Relaxed structures: P6/mmm TaB2(10-11) on P21/c As2S3(010)

8 cells of TaB2(10-11) on 2 of As2S3(010), with [4-51-3] along [100]; the film is strained by −2.1% and −4.8% in the plane and +1.1% along its normal. The learned potential PET-MAD placed the film on the substrate, for up to three pairs of terminations. DFT then relaxed up to 6 Å on each side of the interface, with the rest of the substrate held and the rest of the film rigid, and the same atoms of each slab alone.

The interface (32 As, 96 B, 48 S and 48 Ta atoms), relaxed in r2SCAN+rVV10:
224
Lattice="-8.5155 0 0 -4.1694 -11.4716 0 0 0 44.8" pbc="T T F"
S -8.32 -1.748 6.781
S -4.062 -1.748 6.781
S -8.269 -6.819 6.876
S -4.011 -6.819 6.876
As -6.829 -0.158 7.458
As -2.571 -0.158 7.458
As -11.022 -8.392 7.558
As -6.764 -8.392 7.558
S -5.958 -4.296 7.781
S -1.7 -4.296 7.781
S -8.049 -10.034 8.503
S -3.792 -10.034 8.503
As -8.915 -5.86 8.818
As -4.657 -5.86 8.818
As -8.935 -2.654 8.759
As -4.678 -2.654 8.759
S -6.197 -1.087 9.406
S -1.94 -1.087 9.406
S -10.401 -7.466 9.532
S -6.143 -7.466 9.532
S -6.403 -3.988 11.589
S -2.145 -3.988 11.589
S -10.605 -10.332 11.769
S -6.347 -10.332 11.769
As -7.877 -5.584 12.319
As -3.619 -5.584 12.319
As -7.857 -8.779 12.443
As -3.599 -8.779 12.443
S -8.759 -1.402 12.586
S -4.501 -1.402 12.586
S -10.843 -7.137 13.422
S -6.585 -7.137 13.422
As -5.772 -3.043 13.565
As -1.515 -3.043 13.565
As -9.961 -11.32 13.689
As -5.704 -11.32 13.689
S -8.521 -4.596 14.239
S -4.263 -4.596 14.239
S -8.487 -9.724 14.419
S -4.229 -9.724 14.419
S -8.455 -1.748 16.393
S -4.198 -1.748 16.393
S -8.422 -6.875 16.573
S -4.164 -6.875 16.573
As -6.981 -0.152 17.124
As -2.724 -0.152 17.124
As -11.17 -8.428 17.247
As -6.912 -8.428 17.247
S -6.099 -4.334 17.391
S -1.842 -4.334 17.391
S -8.184 -10.07 18.227
S -3.926 -10.07 18.227
As -9.086 -2.692 18.37
As -4.828 -2.692 18.37
As -9.066 -5.888 18.494
As -4.808 -5.888 18.494
S -6.338 -1.14 19.044
S -2.08 -1.14 19.044
S -10.54 -7.484 19.224
S -6.282 -7.484 19.224
S -9.976 -4.039 21.338
As -2.971 -5.462 21.362
As -3.259 -8.791 21.575
S -10.399 -10.306 21.807
S -5.898 -11.206 22.318
S -5.858 -4.447 22.348
S -7.96 -1.74 22.465
As -7.218 -9.423 22.61
S -10.649 -7.089 22.632
As -7.408 -6.158 22.778
S -5.895 -7.785 23.451
S -4.722 -1.592 23.596
As -6.569 -2.932 23.86
As -0.177 -0.234 23.93
As -9.945 -11.29 24.551
S -8.399 -5.434 24.608
S -8.235 -9.802 24.663
As -1.198 -2.583 25.11
S -3.219 -8.39 25.37
S -3.847 -4.182 25.355
B -11.176 -9.451 26.78
B -3.229 -5.179 26.766
B -9.111 -3.666 26.805
B -5.347 -10.796 26.897
B -8.594 -7.931 26.916
B -5.894 -6.48 26.876
B -6.491 -2.202 26.891
B -3.846 -0.76 26.919
B -6.953 -7.742 26.965
Ta -8.024 -5.712 27.136
Ta -7.473 -9.969 27.225
Ta -2.778 -2.794 27.242
Ta -10.123 -11.438 27.264
Ta -4.849 -8.547 27.291
Ta -10.706 -7.142 27.306
Ta -5.4 -4.24 27.288
Ta -8.621 -1.378 27.283
B -2.248 -0.547 27.305
B -12.276 -10.619 27.398
B -9.609 -9.175 27.436
B -10.176 -4.89 27.414
B -7.524 -3.441 27.375
B -4.903 -1.979 27.373
B -4.338 -6.295 27.473
B -9.127 -10.108 28.943
B -3.828 -7.24 28.941
B -9.676 -5.79 28.924
B -7.067 -4.377 28.937
B -4.401 -2.933 28.935
B -1.739 -1.488 28.935
B -6.501 -8.675 28.974
B -7.602 -0.052 28.957
Ta -5.41 -10.711 29.335
Ta -11.267 -9.286 29.317
Ta -8.622 -7.839 29.345
Ta -5.983 -6.415 29.325
Ta -3.312 -4.976 29.318
Ta -9.191 -3.546 29.3
Ta -6.538 -2.11 29.336
Ta -3.882 -0.676 29.342
B -4.905 -8.45 29.649
B -8.112 -5.583 29.636
B -2.814 -2.703 29.643
B -10.197 -11.315 29.666
B -7.549 -9.88 29.662
B -10.764 -7.004 29.658
B -5.474 -4.146 29.654
B -8.679 -1.271 29.652
B -10.251 -7.979 31.044
B -4.958 -5.113 31.041
B -2.302 -3.678 31.042
B -7.042 -10.847 31.063
B -4.386 -9.413 31.052
B -7.61 -6.537 31.064
B -8.171 -2.242 31.055
B -5.52 -0.808 31.061
Ta -9.182 -10.01 31.439
Ta -6.531 -8.575 31.447
Ta -3.881 -7.142 31.422
Ta -4.447 -2.838 31.433
Ta -1.794 -1.41 31.438
Ta -11.832 -11.445 31.456
Ta -9.745 -5.706 31.451
Ta -7.101 -4.272 31.451
B -5.466 -10.615 31.782
B -11.331 -9.181 31.782
B -8.681 -7.747 31.782
B -6.031 -6.313 31.782
B -3.381 -4.879 31.782
B -9.247 -3.445 31.782
B -6.597 -2.011 31.782
B -3.946 -0.577 31.782
B -10.833 -10.123 33.18
B -8.183 -8.689 33.18
B -5.533 -7.255 33.18
B -2.883 -5.821 33.18
B -8.748 -4.387 33.18
B -6.098 -2.953 33.18
B -3.448 -1.519 33.18
B -0.798 -0.085 33.18
Ta -7.111 -10.725 33.533
Ta -4.461 -9.291 33.533
Ta -10.327 -7.857 33.533
Ta -7.677 -6.423 33.533
Ta -5.027 -4.989 33.533
Ta -2.377 -3.555 33.533
Ta -8.242 -2.121 33.533
Ta -5.592 -0.688 33.533
B -11.906 -11.323 33.878
B -9.256 -9.889 33.878
B -6.606 -8.455 33.878
B -3.956 -7.021 33.878
B -9.822 -5.587 33.878
B -7.171 -4.153 33.878
B -4.521 -2.719 33.878
B -1.871 -1.285 33.878
B -8.742 -10.867 35.28
B -6.092 -9.433 35.28
B -3.442 -7.999 35.28
B -9.308 -6.565 35.28
B -6.658 -5.131 35.28
B -4.008 -3.697 35.28
B -1.357 -2.264 35.28
B -7.223 -0.83 35.28
Ta -5.02 -11.468 35.613
Ta -10.886 -10.034 35.613
Ta -8.236 -8.6 35.613
Ta -5.586 -7.166 35.613
Ta -2.936 -5.732 35.613
Ta -8.801 -4.298 35.613
Ta -6.151 -2.865 35.613
Ta -3.501 -1.431 35.613
B -7.152 -10.656 35.955
B -4.503 -9.222 35.955
B -10.368 -7.788 35.955
B -7.718 -6.354 35.955
B -5.068 -4.92 35.955
B -2.418 -3.487 35.955
B -8.283 -2.053 35.955
B -5.633 -0.619 35.955
Ta -8.792 -10.784 37.602
Ta -6.142 -9.35 37.602
Ta -3.492 -7.916 37.602
Ta -9.357 -6.482 37.602
Ta -6.707 -5.048 37.602
Ta -4.057 -3.614 37.602
Ta -1.407 -2.18 37.602
Ta -7.272 -0.746 37.602
B -4.011 -10.153 37.854
B -9.877 -8.719 37.854
B -7.227 -7.285 37.854
B -4.577 -5.851 37.854
B -1.927 -4.417 37.854
B -7.792 -2.983 37.854
B -5.142 -1.549 37.854
B -2.492 -0.115 37.854
B -5.038 -11.432 38.065
B -10.904 -9.998 38.065
B -8.254 -8.565 38.065
B -5.604 -7.13 38.065
B -2.954 -5.697 38.065
B -8.819 -4.263 38.065
B -6.169 -2.829 38.065
B -3.519 -1.395 38.065

The strained slab of P6/mmm TaB2(10-11) alone (96 B and 48 Ta atoms), relaxed in r2SCAN+rVV10:
144
Lattice="-8.5155 0 0 -4.1694 -11.4716 0 0 0 25.6" pbc="T T F"
B -5.394 -10.708 7.177
B -11.259 -9.274 7.177
B -8.609 -7.841 7.178
B -5.959 -6.407 7.178
B -3.309 -4.973 7.177
B -9.174 -3.539 7.177
B -6.524 -2.105 7.177
B -3.874 -0.671 7.177
B -12.297 -10.532 7.377
B -9.647 -9.098 7.379
B -6.997 -7.664 7.38
B -4.347 -6.23 7.376
B -10.212 -4.796 7.379
B -7.562 -3.362 7.376
B -4.912 -1.928 7.376
B -2.262 -0.494 7.378
Ta -10.166 -11.341 7.633
Ta -7.516 -9.907 7.633
Ta -4.865 -8.473 7.633
Ta -10.731 -7.039 7.633
Ta -8.081 -5.605 7.633
Ta -5.431 -4.171 7.633
Ta -2.781 -2.737 7.633
Ta -8.647 -1.303 7.633
B -9.142 -10.062 9.301
B -6.492 -8.628 9.3
B -3.842 -7.194 9.301
B -9.707 -5.76 9.301
B -7.057 -4.326 9.301
B -4.407 -2.892 9.301
B -1.757 -1.458 9.301
B -7.622 -0.024 9.301
Ta -5.41 -10.678 9.645
Ta -11.276 -9.244 9.645
Ta -8.626 -7.81 9.645
Ta -5.976 -6.376 9.645
Ta -3.326 -4.942 9.645
Ta -9.191 -3.508 9.645
Ta -6.541 -2.074 9.645
Ta -3.891 -0.64 9.645
B -10.203 -11.285 9.975
B -7.553 -9.851 9.975
B -4.903 -8.417 9.975
B -10.768 -6.983 9.975
B -8.118 -5.549 9.975
B -5.468 -4.115 9.975
B -2.818 -2.681 9.975
B -8.684 -1.247 9.975
B -7.034 -10.828 11.372
B -4.384 -9.394 11.372
B -10.25 -7.96 11.372
B -7.6 -6.526 11.372
B -4.95 -5.092 11.373
B -2.3 -3.658 11.372
B -8.165 -2.224 11.372
B -5.515 -0.79 11.372
Ta -11.827 -11.425 11.752
Ta -9.177 -9.991 11.752
Ta -6.527 -8.557 11.752
Ta -3.876 -7.123 11.752
Ta -9.742 -5.689 11.752
Ta -7.092 -4.255 11.752
Ta -4.442 -2.821 11.752
Ta -1.792 -1.387 11.752
B -5.462 -10.593 12.102
B -11.328 -9.159 12.102
B -8.678 -7.725 12.102
B -6.028 -6.291 12.102
B -3.378 -4.857 12.102
B -9.243 -3.423 12.102
B -6.593 -1.989 12.102
B -3.943 -0.555 12.102
B -10.83 -10.101 13.5
B -8.18 -8.667 13.5
B -5.529 -7.233 13.5
B -2.879 -5.799 13.5
B -8.745 -4.365 13.5
B -6.095 -2.931 13.5
B -3.445 -1.497 13.5
B -0.795 -0.063 13.5
Ta -7.108 -10.703 13.852
Ta -4.458 -9.269 13.852
Ta -10.323 -7.835 13.852
Ta -7.673 -6.402 13.852
Ta -5.023 -4.968 13.852
Ta -2.373 -3.534 13.852
Ta -8.239 -2.1 13.852
Ta -5.588 -0.666 13.852
B -11.902 -11.301 14.198
B -9.252 -9.867 14.198
B -6.602 -8.433 14.198
B -3.952 -6.999 14.198
B -9.818 -5.565 14.198
B -7.168 -4.131 14.198
B -4.518 -2.698 14.198
B -1.868 -1.264 14.198
B -8.739 -10.845 15.6
B -6.088 -9.412 15.6
B -3.438 -7.978 15.6
B -9.304 -6.544 15.6
B -6.654 -5.11 15.6
B -4.004 -3.676 15.6
B -1.354 -2.242 15.6
B -7.219 -0.808 15.6
Ta -5.017 -11.446 15.933
Ta -10.882 -10.012 15.933
Ta -8.232 -8.579 15.933
Ta -5.582 -7.145 15.933
Ta -2.932 -5.711 15.933
Ta -8.798 -4.277 15.933
Ta -6.148 -2.843 15.933
Ta -3.497 -1.409 15.933
B -7.149 -10.634 16.275
B -4.499 -9.201 16.275
B -10.364 -7.767 16.275
B -7.714 -6.333 16.275
B -5.064 -4.899 16.275
B -2.414 -3.465 16.275
B -8.28 -2.031 16.275
B -5.63 -0.597 16.275
Ta -8.788 -10.762 17.922
Ta -6.138 -9.328 17.922
Ta -3.488 -7.894 17.922
Ta -9.354 -6.46 17.922
Ta -6.704 -5.026 17.922
Ta -4.053 -3.592 17.922
Ta -1.403 -2.158 17.922
Ta -7.269 -0.724 17.922
B -4.008 -10.131 18.174
B -9.873 -8.697 18.174
B -7.223 -7.263 18.174
B -4.573 -5.829 18.174
B -1.923 -4.395 18.174
B -7.788 -2.961 18.174
B -5.138 -1.527 18.174
B -2.488 -0.093 18.174
B -5.035 -11.411 18.385
B -10.9 -9.977 18.385
B -8.25 -8.543 18.385
B -5.6 -7.109 18.385
B -2.95 -5.675 18.385
B -8.816 -4.241 18.385
B -6.165 -2.807 18.385
B -3.515 -1.373 18.385
